Relaxed structures from a DFT study of these cases:
- the reaction La* + CO(g) → La(CO)* at a top La atom (originally bonded to 8 Cl) on LaCl3(10-10)
- the reaction La(CO)* + 3 Cl* → La vacancy + LaCl3(CO)(g) at a top La atom (originally bonded to 8 Cl) on LaCl3(10-10)
- the reaction La* + 3 Cl* → La vacancy + LaCl3(g) at a top La atom (originally bonded to 8 Cl) on LaCl3(10-10)
- the reaction La* + 3 Cl* + CO(g) → La vacancy + LaCl3(CO)(g) at a top La atom (originally bonded to 8 Cl) on LaCl3(10-10)
- the etch reaction LaCl3(s) + CO(g) → LaCl3(CO)(g) of bulk LaCl3 (P63/m)
- a top La atom (originally bonded to 8 Cl) carrying 1 CO on LaCl3(10-10)

They can include metastable forms and reference structures, such as a clean host or a free molecule. Learned potentials proposed many of the starting structures, and made any amorphous part.

A slab (1 C, 72 Cl, 24 La and 1 O atoms), relaxed in r2SCAN+rVV10 with the first 24 atoms held:
98
Lattice="14.9225 0 0 7.4612 13.1115 0 0 0 32.5" pbc="T T F"
Cl 4.605 1.092 6.001
Cl 12.065 1.092 6
Cl 4.604 5.463 6
Cl 12.065 5.463 6
Cl 12.065 9.834 6
Cl 19.526 9.833 6.001
Cl 1.692 1.092 7.381
Cl 9.152 1.092 7.381
Cl 9.153 5.463 7.381
Cl 16.614 5.463 7.381
Cl 9.153 9.833 7.381
Cl 16.614 9.833 7.381
La 3.735 3.277 7.649
La 11.196 3.277 7.649
La 11.196 7.648 7.649
La 18.657 7.647 7.649
La 11.196 12.018 7.649
La 18.657 12.018 7.649
Cl 6.613 3.278 7.957
Cl 14.074 3.277 7.956
Cl 6.613 7.648 7.957
Cl 14.074 7.648 7.956
Cl 14.074 12.018 7.957
Cl 21.535 12.018 7.956
Cl 4.499 1.092 9.485
Cl 11.958 1.092 9.482
Cl 4.498 5.461 9.485
Cl 11.959 5.462 9.485
Cl 11.959 9.834 9.485
Cl 19.42 9.834 9.485
La 7.429 1.092 9.773
La 14.888 1.092 9.769
La 7.429 5.461 9.769
La 14.888 5.462 9.769
La 7.427 9.834 9.769
La 14.89 9.836 9.77
Cl 1.934 3.276 9.97
Cl 9.398 3.277 9.97
Cl 9.396 7.648 9.969
Cl 16.857 7.647 9.97
Cl 9.395 12.02 9.97
Cl 16.86 12.019 9.969
Cl 6.292 3.275 11.388
Cl 13.742 3.273 11.386
Cl 6.286 7.645 11.381
Cl 13.747 7.651 11.381
Cl 13.752 12.021 11.388
Cl 21.204 12.023 11.384
Cl 1.164 1.094 12.474
Cl 8.638 1.092 12.477
Cl 8.635 5.462 12.47
Cl 16.091 5.459 12.466
Cl 8.631 9.836 12.465
Cl 16.096 9.836 12.47
Cl 5.529 1.093 13.891
Cl 12.981 1.092 13.914
Cl 5.524 5.456 13.882
Cl 12.981 5.471 13.871
Cl 12.985 9.841 13.881
Cl 20.444 9.828 13.872
La 7.5 3.275 14.095
La 14.944 3.28 14.086
La 7.487 7.648 14.081
La 14.949 7.648 14.08
La 7.485 12.015 14.084
La 14.961 12.022 14.096
Cl 2.955 3.272 14.368
Cl 10.42 3.282 14.388
Cl 17.88 7.641 14.36
Cl 10.418 7.659 14.359
Cl 10.417 12.026 14.368
Cl 17.883 12.016 14.391
Cl 0.833 1.092 15.91
Cl 8.311 1.093 15.919
Cl 8.296 5.475 15.9
Cl 15.769 5.467 15.892
Cl 8.307 9.832 15.891
Cl 15.761 9.823 15.899
La 3.72 1.093 16.203
La 3.722 5.459 16.199
La 11.175 5.482 16.191
La 11.184 9.841 16.199
La 18.64 9.816 16.195
La 11.198 1.095 16.26
Cl 5.763 3.277 16.481
Cl 13.231 3.325 16.476
Cl 5.763 7.646 16.469
Cl 13.223 7.651 16.469
Cl 13.225 12.021 16.481
Cl 20.693 11.972 16.475
Cl 10.308 7.665 17.849
Cl 2.845 3.276 17.853
Cl 10.303 3.332 17.872
Cl 17.773 7.633 17.851
Cl 10.306 12.023 17.852
Cl 17.756 11.966 17.871
C 12.56 1.036 18.743
O 13.095 0.98 19.728

A molecule (1 C, 3 Cl, 1 La and 1 O atoms), relaxed in r2SCAN+rVV10:
6
pbc="F F F"
La -0.245 0.386 1.24
Cl -2.681 0.006 0.442
Cl 1.195 -1.714 1.728
Cl 0.977 2.508 0.391
C 0.272 -0.428 -1.375
O 0.482 -0.758 -2.425
